Relaxed point defects in BiScSe (P4/nmm)

Each is one defect in a periodic cell, named by the atoms that it adds and removes. Nearby atoms may have rearranged, and its site needn't be the most stable one. Unless it was free, the lattice is the bulk crystal's, which may come from another functional.

One Sc vacancy (Bi16Sc15Se16), relaxed in r2SCAN+rVV10:
47
Lattice="-7.7357 -7.7357 0 0 7.7357 10.1086 -15.4714 15.4714 20.2171" pbc="T T T"
Se -8.728 -4.809 3.618
Se -4.838 -0.964 3.607
Sc -6.769 -2.941 3.816
Sc -2.861 0.967 3.816
Sc -8.701 -0.965 6.299
Sc -4.837 2.899 6.299
Se -6.769 0.967 6.495
Se -2.901 4.835 6.496
Bi -8.649 2.847 9.414
Bi -4.889 2.847 9.414
Bi -4.831 6.765 9.389
Bi -0.913 6.823 9.414
Bi -14.504 0.967 10.819
Bi -10.651 0.967 10.825
Bi -10.637 4.835 10.787
Bi -6.769 4.849 10.825
Se -16.435 2.898 13.715
Se -12.573 2.898 13.715
Se -12.545 6.743 13.727
Se -8.7 6.772 13.715
Sc -10.637 4.835 13.903
Sc -14.504 4.874 13.924
Sc -10.676 8.703 13.924
Sc -6.769 8.703 13.916
Sc -16.406 6.801 16.381
Sc -12.603 6.801 16.381
Sc -12.603 10.604 16.381
Sc -8.701 10.635 16.408
Se -14.504 8.703 16.551
Se -10.64 8.703 16.617
Se -10.637 12.571 16.605
Se -6.769 12.574 16.617
Bi -16.442 10.64 19.497
Bi -12.567 10.64 19.497
Bi -8.706 14.501 19.497
Bi -12.624 14.558 19.523
Bi -18.358 8.703 20.933
Bi -18.372 12.571 20.896
Bi -14.504 12.556 20.933
Bi -22.24 8.703 21.121
Se -20.281 10.662 23.835
Se -16.464 14.479 23.835
Sc -18.372 12.571 24.011
Sc -20.308 14.506 26.517
Sc -16.406 18.34 26.489
Se -18.368 16.438 26.725
Se -14.504 20.302 26.725
